Relaxed structures from a DFT study of a free-standing 1.15 nm thick (111) film of Al (Fm-3m); 5 atomic layers

They can include metastable forms, forms that only their symmetry keeps from distorting, and reference structures, such as a clean host or a free molecule. Many lattices were held, and may come from another functional.

A film (5 Al atoms), relaxed in PBEsol:
5
Lattice="2.8202 0 0 1.4101 2.4424 0 0 0 24.2" pbc="T T F"
Al 1.41 0.814 7.392
Al 0 0 9.753
Al 2.82 1.628 12.1
Al 1.41 0.814 14.447
Al 0 0 16.808

A film (5 Al atoms), relaxed in r2SCAN:
5
Lattice="2.8202 0 0 1.4101 2.4424 0 0 0 24.2" pbc="T T F"
Al 1.41 0.814 7.438
Al 0 0 9.779
Al 2.82 1.628 12.1
Al 1.41 0.814 14.421
Al 0 0 16.762
